Relaxed structures: Pbcn W2C(010) on I4/mmm KAgO(110)

3 cells of W2C(010) on 2 of KAgO(110), with [001] along [001]; the film is strained by +4.1% and −2.1% in the plane and −0.6% along its normal. The learned potential PET-MAD placed the film on the substrate, for up to three pairs of terminations. DFT then relaxed up to 6 Å on each side of the interface, with the rest of the substrate held and the rest of the film rigid, and the same atoms of each slab alone.

The interface (24 Ag, 24 C, 24 K, 24 O and 48 W atoms), relaxed in r2SCAN+rVV10:
144
Lattice="5.4058 0 0 0 13.8209 0 0 0 44.8" pbc="T T F"
K 0.003 2.284 6.833
K 2.707 4.626 6.836
K 2.706 9.194 6.833
K 0.004 11.537 6.836
O 2.706 2.049 7.116
O 0.004 4.86 7.113
Ag 0.001 6.909 7.107
O 0.003 8.96 7.116
O 2.707 11.771 7.113
Ag 2.704 13.819 7.107
Ag 2.705 2.085 9.164
Ag 0.003 4.83 9.162
Ag 0.002 8.995 9.164
Ag 2.706 11.74 9.162
Ag 2.703 0 11.229
O 2.703 2.047 11.209
O 0 4.864 11.209
Ag 0 6.91 11.229
O 0 8.957 11.209
O 2.703 11.774 11.209
K 0 2.214 11.376
K 2.703 4.697 11.376
K 2.703 9.124 11.376
K 0 11.607 11.376
K 2.703 2.214 13.859
K 0 4.697 13.859
K 0 9.124 13.859
K 2.703 11.607 13.859
Ag 0 0 14.006
O 0 2.047 14.026
O 2.703 4.864 14.026
Ag 2.703 6.91 14.006
O 2.703 8.957 14.026
O 0 11.774 14.026
Ag 0 2.067 16.073
Ag 2.703 4.843 16.073
Ag 2.703 8.977 16.073
Ag 0 11.754 16.073
Ag 0 0 18.14
O 0 2.047 18.12
O 2.703 4.864 18.12
Ag 2.703 6.91 18.14
O 2.703 8.957 18.12
O 0 11.774 18.12
K 2.703 2.214 18.286
K 0 4.697 18.286
K 0 9.124 18.286
K 2.703 11.607 18.286
Ag 2.773 0.001 20.623
Ag 5.348 6.909 20.622
K 5.393 2.254 20.758
K 2.724 4.656 20.758
K 2.714 9.16 20.769
K 5.402 11.57 20.768
O 2.705 2.052 20.957
O 0.007 4.857 20.953
O 5.398 8.961 20.968
O 2.719 11.769 20.964
Ag 2.366 1.35 22.989
Ag 0.339 5.554 22.985
Ag 0.282 8.235 22.996
Ag 2.423 12.49 22.993
K 5.005 1.914 24.683
K 3.102 4.976 24.682
K 3.032 8.998 24.843
K 5.075 11.714 24.84
Ag 2.079 0.028 25.372
Ag 0.623 6.864 25.372
O 0.301 9.321 25.539
O 2.396 11.39 25.539
O 2.574 2.762 25.608
O 0.118 4.129 25.609
W 2.545 2.293 27.32
W 0.152 4.599 27.321
W 0.35 9.21 27.346
W 2.348 11.503 27.345
C 4.178 1.098 27.353
C 3.926 5.796 27.354
C 4.052 10.357 27.504
W 2.308 6.947 27.675
W 0.39 13.767 27.675
C 1.419 1.18 28.846
W 5.019 2.405 28.847
W 3.085 4.486 28.844
C 1.279 5.712 28.846
W 4.922 6.977 28.83
W 3.086 9.157 28.841
W 5.016 11.556 28.841
W 3.182 13.736 28.829
C 1.348 10.357 28.854
W 2.254 2.232 30.428
C 4.051 3.446 30.405
W 0.443 4.66 30.427
C 4.047 8.06 30.401
C 4.056 12.653 30.401
W 0.439 0.066 30.453
W 2.258 6.826 30.453
W 0.456 9.259 30.457
W 2.241 11.453 30.458
W 3.142 0.025 31.871
W 4.978 2.254 31.875
C 1.348 3.445 31.889
W 3.124 4.637 31.874
W 4.96 6.867 31.872
C 1.354 8.045 31.895
W 3.14 9.246 31.877
W 4.962 11.467 31.877
C 1.343 12.667 31.895
C 4.05 1.141 33.43
W 2.264 2.332 33.448
W 0.433 4.561 33.444
C 4.05 5.748 33.43
W 2.264 6.939 33.448
W 0.433 9.168 33.444
C 4.05 10.355 33.43
W 2.264 11.546 33.448
W 0.433 13.775 33.444
C 1.349 1.141 34.913
W 4.945 2.335 34.894
W 3.157 4.555 34.894
C 1.349 5.748 34.913
W 4.945 6.942 34.894
W 3.157 9.162 34.894
C 1.349 10.355 34.913
W 4.945 11.549 34.894
W 3.157 13.769 34.894
W 0.415 0.091 36.498
W 2.289 2.189 36.502
C 4.053 3.447 36.474
W 0.415 4.698 36.498
W 2.289 6.796 36.502
C 4.053 8.054 36.474
W 0.415 9.305 36.498
W 2.289 11.403 36.502
C 4.053 12.661 36.474
W 2.968 0.037 37.71
W 5.142 2.244 37.706
W 2.968 4.644 37.71
W 5.142 6.851 37.706
W 2.968 9.251 37.71
W 5.142 11.458 37.706
C 1.349 3.446 38.026
C 1.349 8.053 38.026
C 1.349 12.66 38.026

The strained slab of Pbcn W2C(010) alone (24 C and 48 W atoms), relaxed in r2SCAN+rVV10:
72
Lattice="5.4058 0 0 0 13.8209 0 0 0 24" pbc="T T F"
C 4.051 1.144 6.641
C 4.051 5.751 6.641
C 4.051 10.357 6.641
W 2.434 2.367 6.95
W 0.261 4.527 6.951
W 2.434 6.974 6.95
W 0.261 9.134 6.951
W 2.434 11.581 6.95
W 0.261 13.741 6.951
C 1.348 1.143 8.136
C 1.348 5.75 8.136
C 1.348 10.357 8.136
W 4.976 2.388 8.151
W 3.125 4.505 8.151
W 4.976 6.995 8.151
W 3.125 9.112 8.151
W 4.976 11.602 8.151
W 3.125 13.719 8.151
C 4.05 3.447 9.724
C 4.05 8.054 9.724
C 4.05 12.661 9.724
W 0.49 0.056 9.761
W 2.205 2.231 9.761
W 0.49 4.663 9.761
W 2.205 6.838 9.761
W 0.49 9.27 9.761
W 2.205 11.445 9.761
W 3.144 0.024 11.213
W 4.957 2.262 11.213
C 1.348 3.446 11.229
W 3.144 4.631 11.213
W 4.957 6.869 11.213
C 1.348 8.053 11.229
W 3.144 9.238 11.213
W 4.957 11.476 11.213
C 1.348 12.66 11.229
C 4.05 1.143 12.761
W 2.264 2.333 12.779
W 0.432 4.563 12.775
C 4.05 5.75 12.761
W 2.264 6.94 12.779
W 0.432 9.169 12.775
C 4.05 10.356 12.761
W 2.264 11.547 12.779
W 0.432 13.777 12.775
C 1.348 1.142 14.244
W 4.945 2.337 14.226
W 3.156 4.556 14.226
C 1.348 5.749 14.244
W 4.945 6.944 14.226
W 3.156 9.163 14.226
C 1.348 10.356 14.244
W 4.945 11.55 14.226
W 3.156 13.77 14.226
W 0.415 0.092 15.83
W 2.288 2.19 15.833
C 4.053 3.448 15.806
W 0.415 4.699 15.83
W 2.288 6.797 15.833
C 4.053 8.055 15.806
W 0.415 9.306 15.83
W 2.288 11.404 15.833
C 4.053 12.662 15.806
W 2.967 0.038 17.042
W 5.142 2.245 17.038
W 2.967 4.645 17.042
W 5.142 6.852 17.038
W 2.967 9.252 17.042
W 5.142 11.459 17.038
C 1.349 3.447 17.358
C 1.349 8.054 17.358
C 1.349 12.661 17.358

The interface (24 Ag, 24 C, 24 K, 24 O and 48 W atoms), relaxed in r2SCAN+rVV10:
144
Lattice="5.4058 0 0 0 13.8209 0 0 0 44.8" pbc="T T F"
K 0.003 2.284 6.742
K 2.707 4.626 6.745
K 2.706 9.194 6.742
K 0.004 11.537 6.745
O 2.706 2.049 7.025
O 0.004 4.86 7.022
Ag 0.001 6.909 7.016
O 0.003 8.96 7.025
O 2.707 11.771 7.022
Ag 2.704 13.819 7.016
Ag 2.705 2.085 9.073
Ag 0.003 4.83 9.071
Ag 0.002 8.995 9.073
Ag 2.706 11.74 9.071
Ag 2.703 0 11.138
O 2.703 2.047 11.118
O 0 4.864 11.118
Ag 0 6.91 11.138
O 0 8.957 11.118
O 2.703 11.774 11.118
K 0 2.214 11.285
K 2.703 4.697 11.285
K 2.703 9.124 11.285
K 0 11.607 11.285
K 2.703 2.214 13.768
K 0 4.697 13.768
K 0 9.124 13.768
K 2.703 11.607 13.768
Ag 0 0 13.915
O 0 2.047 13.935
O 2.703 4.864 13.935
Ag 2.703 6.91 13.915
O 2.703 8.957 13.935
O 0 11.774 13.935
Ag 0 2.067 15.982
Ag 2.703 4.843 15.982
Ag 2.703 8.977 15.982
Ag 0 11.754 15.982
Ag 0 0 18.049
O 0 2.047 18.029
O 2.703 4.864 18.029
Ag 2.703 6.91 18.049
O 2.703 8.957 18.029
O 0 11.774 18.029
K 2.703 2.214 18.195
K 0 4.697 18.195
K 0 9.124 18.195
K 2.703 11.607 18.195
Ag 5.358 6.913 20.525
Ag 2.765 13.817 20.527
K 5.394 2.253 20.685
K 2.72 4.656 20.685
K 2.723 9.16 20.677
K 5.394 11.569 20.675
O 2.707 2.045 20.875
O 0.002 4.862 20.866
O 0.006 8.964 20.865
O 2.708 11.765 20.858
Ag 2.406 1.32 22.9
Ag 0.289 5.576 22.895
Ag 0.297 8.261 22.898
Ag 2.404 12.457 22.892
K 3.084 8.9 24.724
K 5.017 11.797 24.721
K 5.023 2.003 24.86
K 3.075 4.873 24.858
Ag 0.611 6.919 25.262
Ag 2.081 13.78 25.261
O 2.374 2.458 25.55
O 0.319 4.418 25.55
O 0.175 9.571 25.657
O 2.52 11.128 25.654
W 2.33 2.398 27.338
W 0.363 4.477 27.338
W 0.284 9.018 27.347
W 2.41 11.678 27.346
C 3.943 7.968 27.375
C 4.157 12.728 27.374
C 4.05 3.438 27.534
W 2.179 7.05 27.678
W 0.515 13.646 27.678
C 1.347 10.349 28.748
W 3.167 0.031 28.951
C 1.416 1.203 28.96
W 5.014 2.302 28.971
W 3.085 4.574 28.97
C 1.277 5.673 28.96
W 4.933 6.845 28.951
W 3.077 9.19 28.96
W 5.021 11.507 28.96
C 4.049 10.349 30.433
C 4.066 1.151 30.471
W 2.287 2.322 30.469
W 0.406 4.554 30.469
C 4.034 5.725 30.471
W 2.256 6.923 30.467
W 0.438 9.198 30.452
W 2.254 11.498 30.452
W 0.437 13.774 30.467
W 4.987 2.258 31.99
C 1.347 3.438 32.019
W 3.112 4.618 31.989
W 4.964 6.888 31.961
C 1.342 8.058 31.997
W 3.128 9.221 31.954
W 4.971 11.476 31.955
C 1.351 12.638 31.997
W 3.134 13.809 31.96
W 0.422 0.018 33.473
W 2.27 2.252 33.476
C 4.049 3.438 33.459
W 0.422 4.625 33.473
W 2.27 6.859 33.476
C 4.049 8.045 33.459
W 0.422 9.232 33.473
W 2.27 11.466 33.476
C 4.049 12.652 33.459
C 1.346 1.133 34.987
W 4.969 2.314 34.991
W 3.131 4.56 34.988
C 1.346 5.74 34.987
W 4.969 6.921 34.991
W 3.131 9.168 34.988
C 1.346 10.347 34.987
W 4.969 11.528 34.991
W 3.131 13.774 34.988
C 4.049 1.132 36.513
W 2.28 2.284 36.501
W 0.416 4.588 36.504
C 4.049 5.739 36.513
W 2.28 6.891 36.501
W 0.416 9.195 36.504
C 4.049 10.346 36.513
W 2.28 11.498 36.501
W 0.416 13.802 36.504
W 5.003 2.484 37.84
W 3.099 4.389 37.84
W 5.003 7.091 37.84
W 3.099 8.996 37.84
W 5.003 11.698 37.84
W 3.099 13.603 37.84
C 1.347 3.435 38.113
C 1.347 8.042 38.113
C 1.347 12.649 38.113

The strained slab of Pbcn W2C(010) alone (24 C and 48 W atoms), relaxed in r2SCAN+rVV10:
72
Lattice="5.4058 0 0 0 13.8209 0 0 0 24" pbc="T T F"
C 4.047 3.438 6.581
C 4.047 8.045 6.581
C 4.048 12.652 6.581
W 2.26 2.533 6.835
W 0.429 4.343 6.835
W 2.26 7.14 6.835
W 0.429 8.95 6.835
W 2.26 11.747 6.835
W 0.429 13.557 6.835
C 1.344 1.134 8.153
C 1.344 5.741 8.153
C 1.344 10.348 8.152
W 5.004 2.336 8.267
W 3.09 4.54 8.267
W 5.004 6.943 8.267
W 3.09 9.148 8.267
W 5.004 11.55 8.267
W 3.091 13.755 8.267
C 4.047 1.135 9.718
W 2.261 2.311 9.718
W 0.427 4.566 9.718
C 4.047 5.742 9.718
W 2.261 6.918 9.718
W 0.427 9.173 9.718
C 4.047 10.349 9.718
W 2.261 11.525 9.718
W 0.427 13.78 9.718
W 3.117 0.013 11.252
W 4.976 2.257 11.253
C 1.344 3.438 11.265
W 3.117 4.62 11.252
W 4.976 6.864 11.253
C 1.344 8.045 11.265
W 3.117 9.227 11.252
W 4.976 11.47 11.253
C 1.344 12.652 11.266
W 0.42 0.018 12.743
W 2.268 2.252 12.747
C 4.047 3.438 12.73
W 0.42 4.625 12.743
W 2.268 6.859 12.747
C 4.047 8.045 12.73
W 0.42 9.232 12.743
W 2.268 11.466 12.747
C 4.047 12.652 12.73
C 1.343 1.133 14.257
W 4.966 2.314 14.262
W 3.128 4.561 14.258
C 1.343 5.74 14.257
W 4.966 6.921 14.262
W 3.128 9.168 14.258
C 1.343 10.347 14.257
W 4.966 11.528 14.262
W 3.128 13.775 14.258
C 4.046 1.132 15.783
W 2.278 2.284 15.771
W 0.413 4.589 15.775
C 4.046 5.739 15.783
W 2.278 6.891 15.771
W 0.413 9.196 15.775
C 4.046 10.346 15.783
W 2.278 11.498 15.771
W 0.413 13.803 15.775
W 5 2.484 17.111
W 3.096 4.389 17.11
W 5 7.091 17.111
W 3.096 8.996 17.11
W 5 11.698 17.111
W 3.096 13.603 17.11
C 1.345 3.435 17.384
C 1.345 8.042 17.384
C 1.345 12.649 17.384
